Relaxed surfaces of ZnAlCrS4 (Imma)

Miller indices refer to the conventional cell with roughly a = 7.1 Å, b = 7.1 Å, c = 10.0 Å. A slab's termination, or an adsorbate's site, needn't be the most stable one. Unless it was free, the lattice is the bulk crystal's, which may come from another functional.

A (110) slab (8 Al, 8 Cr, 32 S and 8 Zn atoms), relaxed in RPBE with the first 26 atoms held:
56
Lattice="10.1589 0 0 0 10.1548 0 0 0 24.4389" pbc="T T F"
S 7.531 0.108 10.846
S 5.201 2.432 10.843
S 2.451 5.186 10.846
S 0.122 7.51 10.843
Al 5.095 0 10.95
Cr 7.635 2.539 10.95
Al 0.015 5.077 10.95
Cr 2.555 7.616 10.95
S 10.068 2.645 11.056
S 7.739 4.969 11.053
S 4.989 7.722 11.056
S 2.659 10.047 11.053
Zn 3.829 3.821 12.219
Zn 8.908 8.899 12.219
S 7.749 2.645 13.383
S 10.078 4.969 13.386
S 2.669 7.722 13.383
S 4.999 10.047 13.386
Al 2.563 0 13.489
Cr 0.023 2.539 13.489
Al 7.642 5.077 13.489
Cr 5.103 7.616 13.489
S 0.127 0.108 13.593
S 2.457 2.432 13.596
S 5.207 5.186 13.593
S 7.536 7.51 13.596
Zn 8.699 4.002 8.093
S 5.031 4.927 8.107
S 7.774 7.67 8.13
S 2.661 2.725 8.167
S 9.974 10.039 8.151
S 7.377 2.318 8.378
S 0.226 5.327 8.353
S 5.244 0.14 8.48
Cr 4.981 2.543 8.548
S 2.408 7.462 8.495
Cr 0.002 7.723 8.543
Al 2.781 5.064 8.589
Al 7.632 9.924 8.587
Zn 1.28 1.252 9.49
Zn 6.315 6.372 9.508
Zn 6.422 1.292 14.93
Zn 1.3 6.331 14.949
Al 9.954 10.141 15.85
S 0.169 2.384 15.944
Cr 2.575 2.644 15.896
Al 5.106 4.843 15.852
Cr 7.756 7.618 15.891
S 7.493 5.215 15.958
S 2.353 0.249 16.085
S 5.361 7.395 16.062
S 4.963 2.589 16.31
S 2.765 4.961 16.288
S 10.076 7.802 16.272
Zn 4.044 9.084 16.344
S 7.705 10.003 16.332

A (110) slab (8 Al, 8 Cr, 32 S and 8 Zn atoms), relaxed in RPBE with the first 29 atoms held:
56
Lattice="10.1589 0 0 0 10.1548 0 0 0 24.4389" pbc="T T F"
Zn 8.699 4.002 6.843
S 2.661 2.725 6.917
S 5.031 4.927 6.857
S 7.774 7.67 6.88
S 9.974 10.039 6.901
S 7.377 2.318 7.128
S 0.226 5.327 7.103
S 5.244 0.14 7.23
S 2.408 7.462 7.245
Cr 4.981 2.543 7.298
Al 2.781 5.064 7.339
Cr 0.002 7.723 7.293
Al 7.632 9.924 7.337
Zn 1.28 1.252 8.24
Zn 6.315 6.372 8.258
S 7.531 0.108 9.596
S 5.201 2.432 9.593
S 2.451 5.186 9.596
S 0.122 7.51 9.593
Al 5.095 0 9.7
Cr 7.635 2.539 9.7
Al 0.015 5.077 9.7
Cr 2.555 7.616 9.7
S 10.068 2.645 9.806
S 7.739 4.969 9.803
S 4.989 7.722 9.806
S 2.659 10.047 9.803
Zn 3.829 3.821 10.969
Zn 8.908 8.899 10.969
S 7.751 2.626 12.131
S 0.145 0.125 12.207
S 10.123 4.994 12.171
S 5.241 5.192 12.191
Cr 5.124 7.611 12.211
S 2.684 7.733 12.196
S 5.01 10.054 12.219
Al 2.566 10.153 12.193
S 2.452 2.43 12.29
Cr 0.025 2.558 12.254
Al 7.715 5.036 12.338
S 7.543 7.493 12.27
Zn 6.436 1.307 13.7
Zn 1.313 6.342 13.72
Al 5.092 4.87 14.478
Al 9.986 10.141 14.494
Cr 2.585 2.644 14.596
Cr 7.762 7.632 14.576
S 0.174 2.381 14.667
S 7.489 5.214 14.701
S 2.337 0.258 14.806
S 5.374 7.379 14.773
Zn 4.029 9.069 14.918
S 4.967 2.627 15.007
S 2.778 4.962 14.994
S 10.076 7.816 14.973
S 7.743 10.003 15.03

A (110) slab with CO added as an adsorbate (8 Al, 1 C, 8 Cr, 1 O, 32 S and 8 Zn atoms), relaxed in RPBE with the first 29 atoms held:
58
Lattice="0 10.1548 0 -10.1589 0 0 0 0 24.4389" pbc="T T F"
Zn -1.46 4.002 6.843
S -7.498 2.725 6.917
S -5.128 4.927 6.857
S -2.385 7.67 6.88
S -0.185 10.039 6.901
S -2.782 2.318 7.128
S -9.933 5.327 7.103
S -4.914 0.14 7.23
S -7.751 7.462 7.245
Cr -5.178 2.543 7.298
Al -7.378 5.064 7.339
Cr -10.157 7.723 7.293
Al -2.527 9.924 7.337
Zn -8.879 1.252 8.24
Zn -3.844 6.372 8.258
S -2.628 0.108 9.596
S -4.958 2.432 9.593
S -7.708 5.186 9.596
S -10.037 7.51 9.593
Al -5.064 0 9.7
Cr -2.524 2.539 9.7
Al -10.143 5.077 9.7
Cr -7.604 7.616 9.7
S -0.091 2.645 9.806
S -2.42 4.969 9.803
S -5.17 7.722 9.806
S -7.5 10.047 9.803
Zn -6.33 3.821 10.969
Zn -1.25 8.899 10.969
S -2.4 2.627 12.131
Al -7.59 0.043 12.186
S -10.014 0.131 12.2
S -0.034 4.995 12.169
S -4.908 5.197 12.178
Cr -5.03 7.611 12.206
S -7.47 7.751 12.193
S -5.145 10.056 12.221
S -7.684 2.453 12.337
Cr -10.117 2.56 12.262
Al -2.439 5.035 12.329
S -2.613 7.493 12.265
Zn -3.725 1.305 13.684
Zn -8.849 6.357 13.682
Al -5.054 4.871 14.461
Al -0.19 10.125 14.479
Cr -2.395 7.629 14.569
S -10.02 2.368 14.677
S -2.661 5.212 14.693
S -7.831 0.231 14.772
Cr -7.594 2.636 14.752
S -4.777 7.371 14.776
Zn -6.136 9.049 14.875
S -5.162 2.64 15.026
S -7.362 5.01 14.977
S -0.083 7.81 14.967
S -2.426 9.997 15.026
C -7.745 2.692 16.775
O -7.845 2.747 17.914

A (110) slab with CO added as an adsorbate (8 Al, 1 C, 8 Cr, 1 O, 32 S and 8 Zn atoms), relaxed in RPBE with the first 29 atoms held:
58
Lattice="0 10.1548 0 -10.1589 0 0 0 0 24.4389" pbc="T T F"
Zn -1.46 4.002 6.843
S -7.498 2.725 6.917
S -5.128 4.927 6.857
S -2.385 7.67 6.88
S -0.185 10.039 6.901
S -2.782 2.318 7.128
S -9.933 5.327 7.103
S -4.914 0.14 7.23
S -7.751 7.462 7.245
Cr -5.178 2.543 7.298
Al -7.378 5.064 7.339
Cr -10.157 7.723 7.293
Al -2.527 9.924 7.337
Zn -8.879 1.252 8.24
Zn -3.844 6.372 8.258
S -2.628 0.108 9.596
S -4.958 2.432 9.593
S -7.708 5.186 9.596
S -10.037 7.51 9.593
Al -5.064 0 9.7
Cr -2.524 2.539 9.7
Al -10.143 5.077 9.7
Cr -7.604 7.616 9.7
S -0.091 2.645 9.806
S -2.42 4.969 9.803
S -5.17 7.722 9.806
S -7.5 10.047 9.803
Zn -6.33 3.821 10.969
Zn -1.25 8.899 10.969
S -2.409 2.623 12.126
S -0.035 4.985 12.165
S -4.916 5.186 12.186
Cr -5.036 7.6 12.207
S -7.478 7.726 12.194
S -5.164 10.047 12.222
Al -7.636 10.148 12.186
S -10.04 0.109 12.288
S -7.711 2.428 12.277
Cr -10.135 2.544 12.253
Al -2.441 5.031 12.333
S -2.62 7.481 12.256
Zn -3.734 1.312 13.668
Zn -8.837 6.322 13.708
Al -5.06 4.865 14.472
Cr -7.562 2.651 14.579
Cr -2.398 7.613 14.558
S -9.972 2.413 14.664
S -2.667 5.198 14.697
Al -0.15 10.153 14.662
S -7.783 0.266 14.776
S -4.777 7.366 14.776
Zn -6.065 9.105 14.827
S -5.184 2.623 15.001
S -7.369 4.961 14.994
S -0.087 7.772 14.957
S -2.455 9.982 14.988
C -0.03 0.115 16.892
O -0.051 0.185 18.03

A (110) slab with CO added as an adsorbate (8 Al, 1 C, 8 Cr, 1 O, 32 S and 8 Zn atoms), relaxed in RPBE with the first 29 atoms held:
58
Lattice="0 10.1548 0 -10.1589 0 0 0 0 24.4389" pbc="T T F"
Zn -1.46 4.002 6.843
S -7.498 2.725 6.917
S -5.128 4.927 6.857
S -2.385 7.67 6.88
S -0.185 10.039 6.901
S -2.782 2.318 7.128
S -9.933 5.327 7.103
S -4.914 0.14 7.23
S -7.751 7.462 7.245
Cr -5.178 2.543 7.298
Al -7.378 5.064 7.339
Cr -10.157 7.723 7.293
Al -2.527 9.924 7.337
Zn -8.879 1.252 8.24
Zn -3.844 6.372 8.258
S -2.628 0.108 9.596
S -4.958 2.432 9.593
S -7.708 5.186 9.596
S -10.037 7.51 9.593
Al -5.064 0 9.7
Cr -2.524 2.539 9.7
Al -10.143 5.077 9.7
Cr -7.604 7.616 9.7
S -0.091 2.645 9.806
S -2.42 4.969 9.803
S -5.17 7.722 9.806
S -7.5 10.047 9.803
Zn -6.33 3.821 10.969
Zn -1.25 8.899 10.969
S -2.404 2.636 12.129
S -10.005 0.118 12.214
S -0.042 4.993 12.189
S -4.928 5.202 12.203
Cr -5.053 7.634 12.21
S -7.481 7.72 12.175
Al -7.556 10.123 12.215
S -5.13 10.063 12.163
S -7.709 2.42 12.283
Cr -10.13 2.552 12.257
Al -2.452 5.048 12.341
S -2.626 7.496 12.272
Zn -3.734 1.303 13.621
Zn -8.829 6.364 13.734
Al -5.085 4.894 14.487
Al -0.167 10.13 14.494
Cr -7.581 2.604 14.588
Cr -2.448 7.631 14.579
S -7.718 0.196 14.719
S -9.98 2.344 14.689
S -2.711 5.227 14.723
S -4.854 7.488 14.714
S -5.19 2.611 14.983
S -7.384 4.943 15.014
S -0.108 7.822 14.992
S -2.444 10.014 15.01
Zn -5.825 9.381 15.378
C -4.924 0.132 17.13
O -4.56 0.505 18.141
